Relaxed structures from a DFT study of interstitial H in a stack of monoclinic HfO2(010) between TiN(001) electrodes with 7.5 more O per nm²

They can include metastable forms and reference structures, such as a clean host or a free molecule. Learned potentials proposed many of the starting structures, and made any amorphous part.

A periodic cell (HHf56N60O128Ti60), relaxed in r2SCAN:
305
Lattice="10.59 0 0 3.6134 10.0883 0 0.1705 -0.6816 30.7804" pbc="T T T"
Ti 1.589 4.242 0.049
Ti 12.772 8.485 0.048
Ti 3.906 5.968 0.066
Ti 3.307 1.72 0.173
N 10.108 4.827 0.219
N 5.969 5.478 0.249
N 8.31 7.232 0.162
N 9.595 0.374 0.343
N 1.237 2.162 0.323
N 7.601 3.089 0.334
N 3.606 3.851 0.301
N 12.449 6.376 0.266
N 4.276 7.979 0.345
N 10.722 8.887 0.259
N 5.321 1.425 0.358
N 6.6 9.7 0.353
Ti 10.039 4.719 2.146
Ti 8.336 7.224 2.108
Ti 7.711 3.012 2.241
Ti 9.469 0.493 2.303
N 7.409 0.911 2.258
Ti 5.363 1.333 2.339
Ti 1.19 2.174 2.321
N 12.112 4.278 2.273
N 8.034 5.141 2.297
Ti 5.998 5.537 2.286
N 3.918 5.949 2.309
Ti 12.423 6.378 2.319
N 12.76 8.468 2.328
Ti 10.674 8.903 2.262
Ti 6.614 9.68 2.333
N 0.943 0.047 2.366
N 3.281 1.744 2.352
N 9.755 2.611 2.39
N 5.654 3.442 2.388
Ti 3.629 3.857 2.369
N 10.368 6.801 2.379
N 6.311 7.611 2.387
Ti 4.263 8.04 2.369
N 8.655 9.298 2.365
Ti 12.092 4.29 4.43
Ti 0.919 0.07 4.488
N 9.456 0.491 4.461
Ti 7.403 0.908 4.473
N 5.348 1.328 4.483
Ti 3.295 1.751 4.458
N 1.223 2.177 4.458
Ti 9.745 2.624 4.46
N 7.714 3.023 4.484
Ti 5.681 3.441 4.491
N 3.593 3.855 4.465
N 10.07 4.702 4.455
Ti 8.049 5.11 4.484
N 5.989 5.526 4.47
Ti 3.914 5.954 4.474
N 12.428 6.38 4.471
Ti 10.367 6.797 4.46
N 8.347 7.205 4.492
Ti 6.325 7.616 4.518
N 4.233 8.053 4.476
Ti 12.737 8.467 4.454
N 10.703 8.882 4.459
Ti 8.67 9.282 4.483
N 6.604 9.731 4.485
N 0.932 0.076 6.6
Ti 9.444 0.486 6.601
Ti 5.336 1.322 6.639
N 3.269 1.773 6.581
Ti 1.209 2.228 6.608
N 9.762 2.609 6.576
N 5.659 3.439 6.616
Ti 3.567 3.867 6.566
N 12.104 4.297 6.562
N 8.049 5.104 6.564
Ti 5.995 5.53 6.621
N 3.91 5.96 6.637
Ti 12.418 6.367 6.648
N 10.383 6.763 6.647
Ti 4.199 8.054 6.577
N 12.765 8.464 6.559
N 8.663 9.296 6.553
Ti 6.635 9.735 6.624
N 7.396 0.906 6.689
Ti 7.744 3.002 6.677
N 6.303 7.631 6.675
Ti 10.707 8.894 6.7
Ti 10.078 4.682 6.83
Ti 8.378 7.188 6.788
N 9.486 0.405 8.596
N 5.206 1.449 8.595
N 1.22 2.212 8.591
N 3.553 3.932 8.589
N 4.218 8.06 8.643
N 10.833 8.807 8.602
N 6.587 9.75 8.622
N 7.697 3.016 8.684
N 5.97 5.532 8.679
N 12.446 6.417 8.696
N 8.31 7.07 8.723
Ti 0.908 0.106 8.775
N 10.099 4.676 8.787
Ti 5.654 3.422 8.884
Ti 3.914 5.937 8.858
Ti 6.238 7.658 8.875
Ti 7.491 0.838 9.008
Ti 3.178 1.959 9.139
Ti 12.806 8.398 9.23
Ti 10.367 6.877 9.284
Ti 12.141 4.157 9.434
Ti 9.682 2.611 9.503
Ti 7.988 5.106 9.556
Ti 8.323 9.85 9.668
O 6.436 0.335 10.469
O 1.114 0.409 10.542
O 8.642 1.292 10.622
O 2.725 3.077 10.655
O 5.583 3.296 10.672
O 3.763 0.873 10.77
O 10.892 3.079 10.83
O 3.91 5.885 10.831
O 11.304 7.814 10.811
O 6.042 7.929 10.817
O 9.313 6.188 10.875
O 8.604 3.737 10.99
O 11.955 5.301 10.994
O 13.629 8.422 11.005
O 6.894 5.52 11.069
O 8.517 8.612 11.106
Hf 4.781 9.099 11.908
Hf 10.26 4.713 11.954
Hf 5.149 4.766 11.951
Hf 10.238 9.143 12.016
Hf 12.846 6.801 12.091
Hf 7.553 7.073 12.164
Hf 2.862 1.936 12.307
Hf 8.266 2.125 12.376
O 6.746 0.864 12.997
O 1.396 0.753 13.076
O 4.339 3.25 13.206
O 11.345 5.89 13.3
O 6.065 5.969 13.306
O 9.709 3.29 13.428
O 6.309 8.419 13.399
O 11.631 8.365 13.406
O 1.777 3.231 13.523
O 7.01 3.356 13.498
O 3.441 5.693 13.453
O 8.727 5.745 13.477
O 3.64 8.243 13.461
O 8.998 8.281 13.497
O 4.028 0.781 13.623
O 9.325 0.845 13.648
Hf 5.566 1.94 14.273
Hf 10.986 1.926 14.441
Hf 4.889 6.998 14.532
Hf 10.234 6.988 14.536
Hf 3.032 4.199 14.863
Hf 8.389 4.245 14.86
Hf 7.559 9.237 14.879
Hf 12.862 9.258 14.856
O 0.328 0.235 15.624
O 5.638 0.266 15.569
O 4.706 5.289 15.668
O 10.001 5.321 15.702
H 7.256 1.674 15.826
O 6.971 2.636 15.921
O 4.293 2.827 15.921
O 1.636 2.821 16.007
O 9.578 2.852 16.034
O 6.136 7.871 15.965
O 11.434 7.945 15.973
O 3.469 7.879 16.051
O 8.763 7.869 16.052
O 2.996 0.239 16.33
O 8.24 0.351 16.278
O 7.374 5.225 16.302
O 12.673 5.334 16.257
Hf 5.696 4.225 17.059
Hf 11.03 4.213 17.061
Hf 4.908 9.264 17.063
Hf 10.185 9.297 17.051
Hf 3.041 1.947 17.469
Hf 7.51 6.98 17.495
Hf 12.801 7 17.506
Hf 8.434 1.958 17.615
O 1.351 0.884 18.193
O 6.673 0.896 18.211
O 5.782 5.906 18.184
O 11.11 5.929 18.21
O 4.483 3.323 18.503
O 8.948 8.385 18.544
O 1.85 3.339 18.616
O 7.155 3.346 18.58
O 9.811 3.328 18.572
O 3.659 8.381 18.564
O 6.31 8.356 18.594
O 11.6 8.399 18.599
O 3.992 0.881 18.939
O 3.162 5.923 18.934
O 8.454 5.919 18.93
O 9.324 0.856 18.98
Hf 5.698 1.947 19.656
Hf 11.036 1.941 19.686
Hf 4.873 6.998 19.658
Hf 10.168 7.008 19.651
Hf 3.108 4.217 20.09
Hf 8.407 4.225 20.105
Hf 12.879 9.226 20.115
Hf 7.577 9.256 20.082
O 0.397 0.214 20.787
O 5.679 0.233 20.771
O 4.823 5.283 20.785
O 10.107 5.293 20.798
O 1.689 2.824 21.137
O 6.975 2.835 21.115
O 6.15 7.866 21.113
O 11.447 7.859 21.121
O 4.328 2.825 21.172
O 9.626 2.816 21.178
O 3.511 7.86 21.226
O 8.799 7.878 21.196
O 3.037 0.229 21.548
O 8.326 0.228 21.545
O 7.458 5.294 21.527
O 12.761 5.283 21.524
Hf 5.767 4.219 22.24
Hf 11.057 4.209 22.235
Hf 4.946 9.25 22.27
Hf 10.229 9.261 22.258
Hf 3.072 1.935 22.678
Hf 8.358 1.934 22.683
Hf 7.545 7.013 22.682
Hf 12.839 6.986 22.699
O 1.351 0.876 23.385
O 6.634 0.88 23.394
O 11.184 5.873 23.448
O 5.882 5.893 23.463
O 4.496 3.339 23.683
O 9.784 3.339 23.673
O 6.341 8.395 23.733
O 8.98 8.389 23.735
O 11.627 8.378 23.748
O 1.835 3.316 23.76
O 7.123 3.319 23.759
O 3.687 8.385 23.781
O 8.571 5.911 24.023
O 3.994 0.901 24.148
O 9.273 0.878 24.134
O 3.265 5.911 24.062
Hf 10.978 1.956 24.841
Hf 10.211 6.995 24.827
Hf 5.686 1.966 24.874
Hf 4.917 7.019 24.861
Hf 3.058 4.21 25.188
Hf 8.333 4.252 25.186
Hf 7.543 9.291 25.318
Hf 12.86 9.258 25.324
O 5.564 0.31 26.116
O 10.835 0.326 26.051
O 9.549 2.939 26.225
O 11.499 7.875 26.242
O 6.144 7.992 26.214
O 1.634 2.794 26.33
O 6.913 2.869 26.327
O 4.308 2.987 26.276
O 4.508 5.532 26.29
O 9.83 5.482 26.261
O 8.833 7.928 26.301
O 7.206 5.343 26.416
O 12.476 5.251 26.408
O 3.552 7.958 26.454
O 8.152 0.276 26.688
O 2.885 0.368 26.672
Hf 10.262 9.109 27.342
Hf 4.991 9.279 27.368
Hf 10.992 4.154 27.542
Hf 5.714 4.417 27.62
Hf 8.319 2.064 27.688
Hf 2.822 6.449 27.748
Hf 3.178 2.107 27.81
Hf 8.309 6.502 27.76
O 10.034 2.617 28.614
O 4.937 2.805 28.715
O 11.675 5.698 28.656
O 6.611 5.92 28.727
O 9.965 7.484 28.745
O 0.624 0.303 28.948
O 1.934 3.289 28.91
O 7.264 3.401 28.915
O 9.254 5.036 28.857
O 4.064 5.343 28.898
O 7.685 8.132 28.908
O 13.016 7.923 29.045
O 6.322 -0.161 29.118
O 5.259 8.177 29.05
O 3.316 0.742 29.202
O 8.536 0.78 29.236
Ti 10.24 1.401 30.059
Ti 10.59 6.126 30.157
Ti 8.895 8.607 30.23
Ti 6.433 7.083 30.265
Ti 8.209 4.337 30.435
Ti 5.777 2.821 30.473
Ti 4.819 9.29 30.563
Ti 7.487 0.29 30.704

A periodic cell (HHf56N60O128Ti60), relaxed in HSE06:
305
Lattice="10.59 0 0 3.6134 10.0883 0 0.1705 -0.6816 30.7804" pbc="T T T"
Ti 1.629 4.254 0.078
Ti 3.916 5.943 0.102
Ti 12.744 8.459 0.083
Ti 3.292 1.74 0.204
N 10.1 4.87 0.249
N 8.3 7.261 0.186
N 1.227 2.148 0.347
N 3.594 3.847 0.322
N 5.981 5.5 0.261
N 12.438 6.384 0.292
N 10.725 8.863 0.288
N 9.612 0.355 0.366
N 5.308 1.415 0.383
N 7.556 3.108 0.369
N 4.282 7.983 0.376
N 6.567 9.696 0.383
Ti 10.006 4.733 2.119
Ti 8.336 7.238 2.112
N 7.403 0.912 2.244
Ti 9.469 0.492 2.28
Ti 5.352 1.307 2.34
Ti 1.175 2.193 2.348
Ti 7.679 2.986 2.293
N 12.099 4.281 2.277
N 8.031 5.153 2.315
Ti 5.994 5.577 2.335
N 3.914 5.941 2.309
N 12.759 8.463 2.346
Ti 10.682 8.927 2.298
N 0.935 0.045 2.389
N 3.274 1.75 2.366
N 9.753 2.606 2.402
N 5.639 3.442 2.401
Ti 3.664 3.861 2.415
Ti 12.427 6.349 2.353
N 10.359 6.787 2.414
N 6.31 7.609 2.397
Ti 4.237 8.027 2.398
N 8.643 9.302 2.39
Ti 6.605 9.656 2.363
Ti 12.064 4.267 4.426
Ti 0.901 0.087 4.487
N 9.448 0.485 4.461
Ti 7.397 0.904 4.475
N 5.346 1.327 4.485
Ti 3.302 1.727 4.463
N 1.218 2.166 4.46
Ti 9.726 2.633 4.453
N 7.71 3.034 4.483
Ti 5.688 3.434 4.492
N 3.581 3.846 4.467
N 10.068 4.694 4.455
Ti 8.048 5.107 4.486
N 5.988 5.516 4.47
Ti 3.908 5.949 4.479
N 12.418 6.384 4.474
Ti 10.36 6.793 4.46
N 8.339 7.206 4.495
Ti 6.341 7.629 4.527
N 4.234 8.054 4.478
Ti 12.719 8.47 4.456
N 10.696 8.866 4.462
Ti 8.679 9.267 4.492
N 6.599 9.735 4.485
Ti 3.58 3.87 6.546
N 8.047 5.111 6.535
Ti 4.149 8.043 6.533
N 12.767 8.461 6.55
N 8.653 9.293 6.544
N 0.93 0.063 6.582
Ti 9.438 0.507 6.603
N 3.269 1.764 6.56
Ti 1.208 2.245 6.577
N 9.764 2.597 6.556
Ti 7.725 2.97 6.645
N 5.649 3.434 6.603
N 12.095 4.292 6.556
Ti 5.981 5.549 6.591
N 3.901 5.959 6.641
Ti 12.409 6.323 6.609
N 10.375 6.747 6.636
Ti 10.726 8.919 6.647
Ti 6.646 9.708 6.597
N 7.391 0.9 6.703
Ti 5.327 1.318 6.659
N 6.306 7.621 6.672
Ti 10.068 4.66 6.835
Ti 8.405 7.165 6.819
N 9.486 0.405 8.57
N 5.188 1.449 8.581
N 1.247 2.204 8.562
N 3.536 3.912 8.567
N 4.224 8.055 8.624
N 10.84 8.801 8.581
N 6.594 9.757 8.6
Ti 0.911 0.08 8.732
N 7.684 3.034 8.661
N 5.968 5.514 8.654
N 12.424 6.409 8.682
N 8.305 7.032 8.695
N 10.097 4.633 8.76
Ti 3.893 5.951 8.811
Ti 6.194 7.646 8.841
Ti 5.665 3.436 8.857
Ti 7.5 0.78 8.979
Ti 3.156 1.963 9.113
Ti 10.449 6.917 9.243
Ti 12.857 8.395 9.193
Ti 12.13 4.137 9.413
Ti 9.649 2.617 9.497
Ti 8 5.131 9.53
Ti 8.299 9.852 9.676
O 6.428 0.329 10.441
O 1.076 0.379 10.485
O 8.627 1.29 10.589
O 2.7 3.039 10.63
O 5.558 3.31 10.631
O 3.747 0.854 10.756
O 10.871 3.079 10.78
O 3.899 5.867 10.796
O 9.326 6.179 10.824
O 11.315 7.809 10.796
O 6.067 7.922 10.786
O 8.607 3.727 10.966
O 11.946 5.272 10.96
O 6.916 5.522 11.029
O 13.655 8.397 10.986
O 8.544 8.613 11.087
Hf 10.246 4.714 11.932
Hf 5.164 4.781 11.911
Hf 4.823 9.104 11.86
Hf 12.86 6.763 12.025
Hf 10.264 9.158 12.001
Hf 7.593 7.066 12.138
Hf 2.957 1.955 12.326
Hf 8.306 2.11 12.365
O 1.463 0.766 13.033
O 6.797 0.862 13.023
O 4.411 3.28 13.221
O 11.362 5.879 13.268
O 6.101 5.965 13.268
O 9.737 3.282 13.418
O 3.47 5.713 13.427
O 3.718 8.244 13.438
O 11.68 8.34 13.362
O 6.374 8.419 13.377
O 1.833 3.22 13.515
O 7.075 3.336 13.486
O 8.752 5.746 13.454
O 9.045 8.284 13.485
O 9.38 0.815 13.627
O 4.102 0.826 13.663
Hf 11.026 1.92 14.413
Hf 5.666 1.995 14.366
Hf 4.962 6.99 14.516
Hf 10.263 6.971 14.515
Hf 3.06 4.219 14.844
Hf 12.98 9.161 14.753
Hf 8.37 4.238 14.885
Hf 7.61 9.269 14.861
H 7.706 0.808 15.529
O 0.357 0.222 15.595
O 5.724 0.263 15.569
O 4.733 5.295 15.638
O 10.011 5.326 15.69
O 4.289 2.845 15.92
O 11.472 7.979 15.945
O 1.64 2.838 15.994
O 6.949 2.828 15.972
O 9.586 2.861 16.015
O 3.511 7.86 16.027
O 6.165 7.907 15.951
O 8.795 7.897 16.063
O 8.27 0.373 16.181
O 12.684 5.345 16.246
O 3.034 0.252 16.333
O 7.392 5.333 16.283
Hf 5.724 4.229 17.029
Hf 11.039 4.227 17.048
Hf 10.165 9.249 17.088
Hf 4.936 9.28 17.057
Hf 3.044 1.964 17.463
Hf 7.505 6.999 17.501
Hf 12.812 7.004 17.49
Hf 8.348 2.073 17.553
O 1.354 0.902 18.177
O 6.663 0.91 18.169
O 5.802 5.936 18.189
O 11.116 5.952 18.198
O 4.479 3.328 18.49
O 9.773 3.362 18.546
O 3.653 8.387 18.54
O 1.832 3.352 18.608
O 7.129 3.377 18.619
O 6.303 8.385 18.599
O 8.946 8.393 18.56
O 11.597 8.419 18.567
O 3.988 0.896 18.949
O 9.293 0.889 18.899
O 3.163 5.933 18.93
O 8.457 5.941 18.947
Hf 5.688 1.951 19.65
Hf 11 1.958 19.651
Hf 4.867 7.003 19.651
Hf 10.166 7.002 19.662
Hf 3.104 4.225 20.084
Hf 8.396 4.246 20.122
Hf 7.566 9.273 20.093
Hf 12.87 9.273 20.083
O 0.375 0.239 20.76
O 5.671 0.242 20.77
O 4.809 5.294 20.79
O 10.101 5.301 20.806
O 1.674 2.836 21.126
O 6.962 2.849 21.129
O 6.137 7.883 21.117
O 11.442 7.886 21.104
O 4.318 2.838 21.173
O 9.613 2.835 21.176
O 3.493 7.896 21.218
O 8.79 7.894 21.207
O 8.315 0.247 21.538
O 7.443 5.306 21.542
O 12.751 5.289 21.524
O 3.018 0.238 21.554
Hf 5.755 4.228 22.249
Hf 11.056 4.21 22.243
Hf 4.926 9.264 22.265
Hf 10.226 9.27 22.262
Hf 3.057 1.944 22.681
Hf 8.344 1.942 22.69
Hf 7.529 7.022 22.693
Hf 12.829 6.995 22.692
O 1.331 0.891 23.378
O 6.626 0.888 23.397
O 11.171 5.885 23.444
O 5.868 5.903 23.472
O 4.485 3.339 23.693
O 9.777 3.334 23.683
O 6.321 8.403 23.733
O 8.968 8.391 23.744
O 11.617 8.381 23.745
O 1.826 3.32 23.771
O 7.112 3.323 23.774
O 3.671 8.386 23.784
O 8.552 5.918 24.045
O 3.244 5.919 24.076
O 3.979 0.911 24.163
O 9.256 0.887 24.16
Hf 10.194 6.998 24.834
Hf 5.677 1.969 24.887
Hf 10.969 1.954 24.859
Hf 4.895 7.02 24.868
Hf 3.054 4.216 25.208
Hf 8.329 4.252 25.207
Hf 7.536 9.297 25.326
Hf 12.85 9.263 25.338
O 5.565 0.305 26.118
O 10.842 0.31 26.056
O 11.474 7.896 26.234
O 6.128 7.998 26.208
O 1.634 2.794 26.344
O 6.92 2.858 26.339
O 9.552 2.945 26.254
O 4.309 2.991 26.297
O 4.505 5.53 26.303
O 9.826 5.482 26.277
O 8.82 7.929 26.323
O 12.48 5.244 26.449
O 7.212 5.33 26.455
O 3.536 7.951 26.482
O 8.16 0.269 26.739
O 2.888 0.356 26.71
Hf 10.253 9.11 27.363
Hf 4.993 9.259 27.384
Hf 10.995 4.148 27.57
Hf 5.714 4.416 27.649
Hf 8.32 2.066 27.719
Hf 3.182 2.108 27.837
Hf 2.827 6.435 27.792
Hf 8.324 6.491 27.788
O 10.047 2.603 28.644
O 4.933 2.812 28.747
O 11.665 5.693 28.69
O 6.619 5.93 28.753
O 9.961 7.481 28.768
O 1.936 3.289 28.934
O 7.265 3.407 28.925
O 9.251 5.033 28.903
O 4.079 5.342 28.927
O 7.698 8.124 28.95
O 0.631 0.272 28.974
O 13.023 7.899 29.094
O 5.283 8.175 29.087
O 6.338 -0.175 29.154
O 3.319 0.761 29.243
O 8.533 0.816 29.302
Ti 10.283 1.365 30.045
Ti 10.58 6.086 30.18
Ti 8.914 8.586 30.231
Ti 6.44 7.048 30.292
Ti 5.723 2.834 30.526
Ti 8.132 4.305 30.473
Ti 4.84 9.241 30.604
Ti 7.458 0.343 30.746
